Relaxed structures: amorphous Ge38Se40Te22

A learned potential made each cell by melting and quenching, and DFT then relaxed it at 0 K.

A cell of the glass, with its volume free (Ge38Se40Te22), relaxed in r2SCAN+rVV10:
100
Lattice="14.6208 0 0 0 14.6208 0 0 0 14.6208" pbc="T T T"
Se 12.536 3.651 0.071
Te 3.672 10.985 0.091
Se 3.413 6.923 0.168
Ge 8.076 14.561 0.59
Te 2.836 14.616 0.763
Ge 1.131 7.087 0.883
Se 6.686 8.594 0.923
Ge 5.022 1.321 1.08
Ge 4.314 8.821 1.312
Se 11.663 7.153 1.531
Se 0.528 9.289 1.499
Ge 7.478 10.789 1.55
Ge 10.977 12.656 1.48
Se 9.911 10.473 1.803
Ge 7.368 4.254 1.927
Te 4.814 3.687 2.015
Se 13.164 11.969 2.157
Se 9.112 2.739 2.359
Se 0.502 5.398 2.401
Se 6.291 14.468 2.374
Se 7.56 6.293 3.126
Se 10.411 14.234 3.099
Ge 13.028 6.36 3.466
Te 12.119 3.575 3.617
Se 3.791 8.45 3.635
Ge 1.635 9.452 3.596
Ge 12.286 9.967 3.562
Te 6.293 11.404 3.763
Se 1.784 11.794 3.862
Ge 12.641 13.575 4.241
Se 1.076 2.066 4.421
Ge 9.581 3.193 4.863
Te 7.999 9.309 4.86
Ge 8.778 5.52 4.995
Ge 9 11.798 5.006
Te 7.29 1.777 5.221
Se 0.305 8.455 5.224
Ge 1.74 6.327 5.313
Ge 13.807 3.014 5.485
Te 4.121 14.327 5.509
Se 4.028 3.735 5.65
Te 10.376 7.425 5.777
Te 11.789 11.427 5.772
Ge 2.527 12.305 6.114
Ge 2.003 0.927 6.333
Se 14.353 5.111 6.647
Ge 6.1 3.379 6.8
Te 7.114 5.82 7.022
Te 12.682 1.311 7.053
Ge 10.486 2.739 7.279
Te 0.586 13.592 7.276
Te 7.713 12.253 7.495
Ge 2.85 2.915 7.563
Se 2.511 6.904 7.679
Te 3.697 10.669 7.761
Ge 1.553 4.891 8.283
Ge 9.516 6.625 8.336
Se 7.261 9.884 8.427
Te 14.475 10.023 8.422
Se 9.255 1.188 8.604
Se 10.983 4.685 8.576
Ge 10.071 12.348 8.94
Te 4.991 2.54 9.12
Se 10.637 9.94 9.392
Te 5.463 7.325 9.747
Ge 1.968 10.647 9.783
Te 12.663 13.455 9.918
Ge 12.682 10.793 10.114
Ge 5.509 4.875 10.494
Se 0.684 4.968 10.485
Ge 7.229 10.697 10.702
Ge 10.528 0.72 10.78
Se 7.763 4.127 10.788
Se 12.481 2.265 10.862
Se 8.621 12.683 11.034
Se 2.319 1.346 11.139
Se 2.027 12.711 11.067
Se 5.129 11.644 11.243
Se 2.336 8.931 11.336
Ge 2.193 3.651 11.756
Ge 14.393 12.886 11.879
Te 11.078 6.041 12.122
Se 8.025 8.958 12.056
Se 4.288 4.523 12.482
Ge 5.939 7.711 12.457
Ge 4.341 9.725 12.462
Ge 11.494 3.532 12.573
Te 13.393 10.575 12.59
Ge 7.692 3.297 13.001
Ge 9.65 11.456 13.141
Se 9.685 2.058 13.174
Te 6.182 1.157 13.303
Ge 1.585 1.123 13.441
Se 14.585 6.837 13.462
Se 14.231 14.431 13.684
Se 1.266 3.424 13.908
Se 10.899 13.531 13.937
Se 7.376 12.213 14.244
Ge 12.517 5.997 14.308
Se 7.695 5.193 14.368

A cell of the glass, with its volume free (Ge38Se40Te22), relaxed in r2SCAN+rVV10:
100
Lattice="14.5155 0 0 0 14.5155 0 0 0 14.5155" pbc="T T T"
Se 7.898 9.802 0.042
Se 10.318 14.272 0.195
Te 2.67 6.407 0.482
Ge 7.806 13.997 0.502
Se 6.86 1.884 0.631
Se 9.998 3.711 0.635
Ge 7.877 7.188 0.633
Ge 14.505 3.447 1.429
Se 13.256 5.489 1.419
Se 14.351 9.254 1.526
Se 11.2 11.036 1.599
Ge 0.525 7 1.843
Te 12.727 1.611 1.963
Te 5.573 12.756 2.12
Ge 8.603 2.552 2.16
Se 9.715 7.239 2.343
Te 1.334 13.543 2.279
Te 3.139 1.17 2.417
Se 6.116 7.644 2.369
Te 3.823 4.889 2.52
Se 3.273 9.879 3.128
Ge 1.791 3.294 3.178
Ge 3.358 12.282 3.363
Se 7.419 4.144 3.486
Te 9.055 0.363 3.603
Ge 0.97 9.399 3.622
Ge 5.98 0.486 3.686
Ge 7.992 7.883 3.794
Ge 10.528 10.264 3.799
Se 0.999 7.086 4.191
Te 13.61 0.843 4.428
Se 8.219 10.195 4.363
Te 11.865 8.182 4.642
Se 11.352 12.389 4.557
Ge 5.164 5.804 4.974
Se 11.179 4.521 5.082
Se 0.216 11.065 5.135
Ge 4.951 9.449 5.316
Ge 8.802 4.611 5.353
Ge 3.81 12.8 5.745
Te 1.509 3.681 5.755
Se 5.936 13.781 5.829
Se 8.035 6.773 5.991
Ge 9.463 1.143 6.13
Te 4.216 3.484 6.066
Se 4.019 7.433 6.32
Ge 13.333 9.503 6.327
Ge 11.929 1.531 6.373
Te 2.208 0.023 6.876
Ge 11.15 12.543 6.911
Se 8.151 2.936 6.981
Se 3.753 10.809 6.98
Ge 11.821 5.155 7.407
Te 0.723 8.184 7.467
Te 8.875 13.601 7.6
Se 12.821 14.1 7.563
Se 12.513 2.969 8.229
Te 11.838 10.467 8.256
Ge 13.694 6.491 8.627
Se 9.916 5.646 8.732
Se 5.725 5.447 9.165
Ge 2.632 13.77 9.268
Se 0.606 4.937 9.682
Se 0.91 12.16 9.712
Ge 10.213 3.385 9.824
Se 4.643 9.09 9.822
Se 6.349 1.671 10.146
Se 4.623 12.785 10.104
Te 8.479 8.546 10.323
Se 2.506 1.448 10.357
Ge 6.162 7.384 10.499
Te 12.711 7.827 10.641
Ge 12.867 13.312 10.59
Se 13.891 1.079 10.777
Ge 6.21 3.922 10.912
Se 10.691 0.393 10.976
Ge 10.349 6.742 11.502
Ge 4.517 1.482 11.649
Se 8.256 4.575 11.883
Ge 14.199 5.556 11.925
Te 11.812 4.13 12.004
Te 10.474 11.052 12.032
Ge 1.316 11.623 12.04
Ge 4.025 9.038 12.108
Ge 7.658 10.597 12.107
Te 1.448 8.988 12.346
Ge 3.668 12.548 12.302
Ge 1.087 0.511 12.5
Se 4.462 3.689 12.52
Ge 9.708 13.529 12.604
Se 7.369 13.585 12.594
Ge 12.287 1.502 12.695
Se 5.37 7.175 12.782
Te 13.78 12.549 13.311
Se 4.285 0.01 13.527
Te 1.009 3.122 13.537
Se 4.807 10.838 13.507
Se 11.158 7.651 13.872
Ge 7.706 4.351 14.338
Ge 10.269 9.743 14.363

A cell of the glass, with its volume free (Ge38Se40Te22), relaxed in r2SCAN+rVV10:
100
Lattice="14.4477 0 0 0 14.4477 0 0 0 14.4477" pbc="T T T"
Te 6.578 10.648 0.309
Te 4.76 2.467 0.361
Te 8.727 3.967 0.421
Te 9.887 10.959 0.391
Se 7.785 14.27 0.533
Ge 7.071 8.102 0.612
Se 1.884 7.793 0.791
Te 12.777 9.092 1.325
Se 1.172 11.596 1.31
Se 1.018 1.055 1.45
Te 5.346 6.608 1.934
Se 4.448 13.387 1.875
Se 12.624 3.439 2.133
Te 9.142 7.549 2.072
Ge 10.317 2.311 2.151
Ge 2.086 13.515 2.301
Te 12.685 6.558 2.397
Ge 0.828 6.608 2.527
Se 12.337 14.043 2.849
Ge 7.734 5.326 2.879
Ge 13.711 1.55 3.034
Se 1.97 4.583 2.997
Se 7.319 1.354 3.246
Se 3.993 10.208 3.566
Ge 5.217 0.322 3.682
Te 8.669 10.651 3.804
Se 3.743 2.102 3.902
Se 9.952 3.762 4.273
Se 0.753 8.166 4.504
Se 8.911 13.04 4.628
Se 1.61 13.244 4.636
Ge 11.24 13.424 4.918
Ge 8.036 2.646 5.131
Ge 3.101 8.72 5.192
Ge 3.555 11.848 5.242
Se 12.568 11.51 5.33
Ge 1.63 4.453 5.38
Se 4.144 6.653 5.37
Se 10.678 7.9 5.438
Te 0.104 2.182 5.527
Se 5.355 13.392 5.628
Ge 8.089 5.978 5.652
Ge 2.619 1.007 5.761
Se 6.443 4.042 6.101
Ge 8.985 9.423 6.117
Ge 0.542 6.451 6.301
Se 11.398 0.579 6.647
Se 12.896 5.472 6.717
Se 7.034 8.163 6.742
Ge 9.207 1.544 7.008
Se 3.104 3.761 7.091
Te 2.723 10.313 7.202
Ge 11.727 7.398 7.497
Ge 12.058 11.11 7.604
Ge 4.049 6.041 7.855
Ge 8.871 5.331 8.004
Se 13.282 9.1 8.056
Te 9.53 10.953 8.131
Se 7.616 0.225 8.227
Se 10.123 3.275 8.369
Te 1.675 7.31 8.433
Te 2.65 14.14 8.436
Se 13.112 12.625 9.073
Ge 1.408 2.137 9.253
Se 10.322 6.827 9.276
Ge 7.395 8.231 9.398
Te 6.895 5.498 9.666
Se 5.041 9.109 9.729
Ge 4.791 1.049 10.11
Ge 8.376 0.257 10.459
Se 10.777 0.653 10.48
Se 12.808 3.895 10.565
Se 3.359 3.081 10.673
Ge 13.197 10.876 10.843
Ge 2.075 13.44 10.859
Te 0.219 0.784 11.379
Te 7.744 12.365 11.364
Se 7.242 2.092 11.583
Te 1.469 10.98 11.599
Ge 10.716 3.043 11.728
Se 3.067 6.846 11.698
Se 13.69 7.752 11.713
Ge 4.93 8.327 11.941
Se 4.018 14.144 12.148
Ge 13.265 5.443 12.274
Te 7.248 7.219 12.607
Se 10.323 9.683 12.615
Ge 2.524 1.887 12.774
Ge 11.186 14.26 12.76
Te 12.883 12.308 13.213
Ge 12.037 8.167 13.408
Ge 9.113 13.067 13.44
Se 11.232 5.916 13.496
Te 0.724 4.245 13.669
Te 4.087 10.044 13.726
Ge 1.052 12.942 13.682
Se 11.801 1.78 13.784
Ge 2.758 5.905 13.899
Ge 7.216 1.97 14.038
Ge 5.176 5.086 14.101

A cell of the glass, with its volume free (Ge38Se40Te22), relaxed in r2SCAN+rVV10:
100
Lattice="14.6475 0 0 0 14.6475 0 0 0 14.6475" pbc="T T T"
Te 2.427 10.11 0.042
Te 3.824 4.364 0.07
Ge 11.518 12.936 0.096
Se 6.348 10.496 0.637
Ge 11.127 9.862 0.7
Se 7.334 6.664 0.806
Ge 5.506 8.21 0.882
Te 12.685 5.761 0.952
Se 13.877 0.465 1.383
Ge 11.725 1.56 1.353
Te 9.764 14.428 1.501
Se 12.72 11.423 1.559
Se 5.61 1.039 1.695
Ge 1.793 8.046 1.778
Se 9.275 9.36 2.122
Ge 4.519 3.092 2.288
Ge 3.515 10.99 2.64
Se 2.787 13.401 2.623
Se 4.159 7.793 2.763
Se 1.131 10.088 3.141
Te 11.706 3.129 3.408
Se 2.501 2.828 3.506
Se 12.414 7.915 3.523
Te 8.997 3.01 3.55
Ge 9.912 12.323 3.781
Se 5.814 4.23 3.886
Ge 10.351 8.88 4.196
Te 7.456 13.494 4.497
Ge 3.641 4.487 5.039
Se 9.024 7.091 5.028
Ge 2.623 13.255 4.952
Te 11.352 14.286 4.971
Ge 9.042 0.782 5.061
Se 0.459 6.22 5.116
Ge 2.781 7.074 5.442
Ge 1.793 9.512 5.435
Ge 13.509 7.9 5.628
Se 10.722 10.711 5.574
Se 3.466 11.183 5.824
Te 0.298 13.709 5.986
Te 6.987 10.571 6.107
Se 4.042 0.076 6.168
Se 14.209 10.106 6.363
Ge 2.174 1.63 6.48
Se 5.959 6.577 6.485
Te 13.695 3.545 6.73
Ge 7.739 8.15 6.697
Se 8.494 1.966 7.073
Se 3.999 3.368 7.277
Se 11.947 7.286 7.34
Te 12.421 1.426 7.896
Se 2.577 6.903 7.977
Ge 1.648 13.18 8.322
Ge 12.856 5.346 8.417
Ge 7.738 11.624 8.37
Ge 4.898 6.967 8.558
Te 10.031 12.859 8.56
Ge 2.088 4.333 8.667
Ge 8.599 0.379 8.812
Ge 14.326 8.654 8.769
Se 8.673 7.903 8.901
Te 6.187 13.73 8.992
Te 1.871 1.172 9.304
Se 4.949 9.188 9.437
Se 13.952 12.997 9.432
Se 6.682 3.463 9.587
Se 11.038 4.475 9.738
Ge 7.264 9.616 9.729
Ge 13.932 0.813 9.998
Se 12.412 9.666 10.006
Ge 5.304 5.238 10.283
Te 1.622 9.882 10.375
Te 14.347 6.187 10.451
Se 9.339 1.395 10.789
Se 3.157 4.641 10.932
Ge 8.531 3.719 11.134
Ge 12.052 5.603 11.57
Ge 14.043 10.068 11.631
Ge 5.927 13.714 11.733
Ge 14.113 12.534 11.835
Se 4.379 11.87 11.888
Se 7.837 9.856 12.015
Se 6.407 6.414 12.066
Te 4.524 1.215 12.213
Se 10.56 7.249 12.416
Te 12.257 14.357 12.416
Te 0.361 3.032 12.872
Ge 5.749 10.307 12.994
Se 1.284 13.674 12.953
Te 4.019 8.288 13.226
Se 14.201 8.486 13.42
Ge 12.737 4.21 13.508
Se 10.317 11.219 13.566
Te 7.845 13.889 13.595
Ge 14.349 0.66 13.701
Se 11.117 2.505 13.87
Se 7.737 3.284 13.902
Ge 6.306 1.323 14.1
Ge 6.203 5.094 14.064
Ge 12.049 7.858 14.181

A cell of the glass, with its volume free (Ge38Se40Te22), relaxed in r2SCAN+rVV10:
100
Lattice="14.5363 0 0 0 14.5363 0 0 0 14.5363" pbc="T T T"
Ge 6.589 9.49 0.011
Ge 0.155 9.403 0.207
Ge 3.882 3.068 0.269
Ge 5.505 6.062 0.743
Te 12.712 7.694 0.765
Ge 1.466 3.945 0.978
Te 9.335 7.187 1.031
Ge 8.643 13.087 1.016
Se 6.417 11.788 1.061
Se 11.666 14.192 1.283
Ge 13.862 0.624 1.374
Se 10.018 10.943 1.391
Se 3.088 1.061 1.527
Se 1.562 6.319 1.739
Se 5.245 8.217 1.671
Ge 12.563 11.845 1.9
Ge 2.055 12.062 1.894
Te 9.324 2.31 1.959
Se 4.765 4.332 2.211
Se 1.239 9.86 2.296
Te 13.938 2.989 2.382
Se 0.254 13.413 2.772
Se 3.906 12.427 3.319
Se 8.647 13.497 3.602
Ge 10.623 0.652 3.664
Ge 9.65 11.319 3.749
Ge 7.864 2.936 3.989
Te 7.437 5.572 4.002
Ge 11.608 8.754 4.119
Te 5.765 1.381 4.317
Se 11.333 5.271 4.344
Te 7.884 9.72 4.738
Se 11.79 11.294 4.725
Se 13.853 8.148 4.996
Se 3.505 4.608 5.319
Te 4.581 8.237 5.462
Ge 2.955 12.924 5.464
Te 1.664 0.672 5.697
Se 9.203 2.172 5.815
Ge 9.436 5.826 5.847
Ge 12.99 6.137 5.835
Se 1.653 10.989 5.965
Se 14.464 4.219 6.097
Ge 5.676 5.848 6.202
Te 9.866 8.466 6.335
Ge 4.119 2.288 6.479
Ge 7.214 0.827 6.661
Se 4.93 12.91 6.751
Ge 1.953 4.963 7.112
Se 13.445 13.147 7.127
Se 6.482 3.222 7.555
Ge 10.592 4.518 7.759
Se 11.961 6.68 7.883
Ge 3.754 7.938 7.869
Se 1.525 7.079 8.038
Te 12.319 1.993 8.108
Ge 0.435 0.272 8.213
Ge 1.904 11.105 8.312
Se 9.69 13.966 8.307
Ge 4.085 0.04 8.371
Se 2.678 3.363 8.841
Se 7.368 10.819 8.781
Ge 12.996 11.865 9.028
Se 11.121 10.423 9.076
Se 3.741 9.898 9.191
Ge 5.018 4.028 9.284
Se 2.144 13.196 9.397
Te 5.386 6.613 9.473
Se 0.059 10.157 9.452
Ge 9.333 11.954 9.527
Ge 11.298 0.338 9.829
Se 9.451 4.722 9.941
Te 13.45 3.524 10.13
Te 5.994 13.942 10.149
Se 12.813 13.366 10.885
Ge 7.359 10.07 11.063
Ge 11.084 3.609 11.223
Te 12.688 7.631 11.176
Se 5.949 3.465 11.395
Te 8.603 7.86 11.379
Se 10.335 1.385 11.724
Ge 5.284 1.222 11.815
Se 2.859 1.412 11.981
Te 8.885 11.98 12.166
Te 5.094 9.811 12.324
Te 0.626 4.748 12.939
Se 1.732 8.75 13.088
Ge 11.647 9.239 13.131
Se 4.249 5.945 13.231
Ge 12.905 6.085 13.154
Ge 5.781 12.811 13.319
Se 11.262 4.393 13.48
Se 14.482 0.582 13.646
Te 13.431 11.34 13.587
Ge 9.043 9.127 13.697
Se 6.253 0.729 13.895
Te 2.841 12.291 13.916
Ge 2.291 0.306 13.995
Ge 2.156 6.652 14.025
Te 7.811 5.253 14.404

A cell of the glass, with its volume free (Ge38Se40Te22), relaxed in r2SCAN+rVV10:
100
Lattice="14.5374 0 0 0 14.5374 0 0 0 14.5374" pbc="T T T"
Te 11.658 2.207 0.012
Te 3.871 4.809 0.117
Te 11.955 11.735 0.059
Se 5.48 1.062 0.489
Ge 8.235 12.807 0.546
Ge 2.208 2.791 0.696
Te 10.113 7.877 0.717
Ge 5.277 10.538 0.702
Te 1.631 7.064 0.763
Te 7.678 4.408 1.37
Se 0.19 3.779 1.549
Se 7.441 10.733 1.621
Se 10.331 12.64 1.832
Ge 7.242 0.207 1.97
Ge 3.281 8.125 2.424
Se 3.604 10.489 2.388
Te 14.166 8.874 2.528
Se 2.738 1.445 2.605
Te 5.814 7.304 2.63
Ge 11.077 1.902 2.712
Ge 8.581 2.213 2.73
Ge 5.219 4.714 2.718
Se 14.076 12.905 3.285
Te 11.154 4.568 3.362
Ge 0.991 2.761 3.547
Se 5.856 13.962 3.827
Ge 13.432 10.79 4.194
Se 13.537 1.899 4.516
Te 13.203 7.152 4.477
Se 2.517 7.542 4.577
Se 9.694 14.049 4.859
Se 7.905 2.817 5.006
Se 11.209 10.509 5.022
Se 2.009 4.282 5.092
Ge 7.549 13.043 5.183
Ge 14.248 14.286 5.195
Ge 4.816 7.496 5.278
Ge 9.559 4.502 5.378
Se 7.597 10.723 5.464
Se 8.612 6.692 5.602
Te 2.222 0.177 5.844
Se 0.473 10.422 5.989
Ge 10.951 12.517 6.213
Se 5.088 5.23 6.252
Te 4.184 10.984 6.605
Ge 14.065 8.343 6.676
Ge 1.909 2.637 6.815
Se 12.931 13.588 7.053
Se 11.149 4.452 7.259
Ge 7.006 6.171 7.286
Se 6.799 13.879 7.338
Ge 4.372 8.476 7.525
Ge 1.958 12.248 7.637
Se 14.348 3.255 7.727
Se 1.013 6.935 7.806
Ge 6.725 11.169 7.779
Se 12.054 8.801 7.955
Se 9.911 1.276 8.132
Se 9.987 11.853 8.305
Se 6.616 8.194 8.534
Te 3.769 2.938 8.577
Se 7.591 4.348 8.726
Ge 8.757 13.827 8.797
Se 3.875 13.438 9.142
Ge 9.849 4.877 9.196
Ge 2.391 8.431 9.192
Ge 13.864 2.069 9.706
Te 0.859 10.756 9.739
Se 0.537 0.019 9.781
Ge 2.758 0.918 9.884
Ge 11.445 1.459 9.953
Ge 12.048 7.604 9.992
Se 9.727 7.045 10.237
Se 13.464 5.763 10.326
Se 4.712 10.293 10.826
Ge 2.977 11.893 10.776
Te 7.395 13.539 10.988
Se 10.627 3.535 11.061
Ge 8.364 2.039 11.318
Te 2.674 6.83 11.354
Te 11.83 13.992 11.419
Te 0.02 3.173 12.028
Se 6.619 3.702 11.994
Se 9.102 10.363 11.964
Se 3.671 1.102 12.083
Te 12.914 8.93 12.116
Ge 3.618 8.936 12.479
Ge 9.464 12.851 12.648
Ge 13.839 6.313 12.71
Ge 1.628 1.491 13.214
Ge 2.68 12.306 13.182
Ge 10.732 9.704 13.457
Ge 8.947 5.983 13.605
Se 1.843 10.12 13.582
Te 9.133 1.319 13.872
Se 5.406 8.496 13.956
Se 4.915 12.544 14.002
Te 0.672 13.732 13.97
Ge 6.005 3.232 14.213
Te 11.446 5.365 14.395
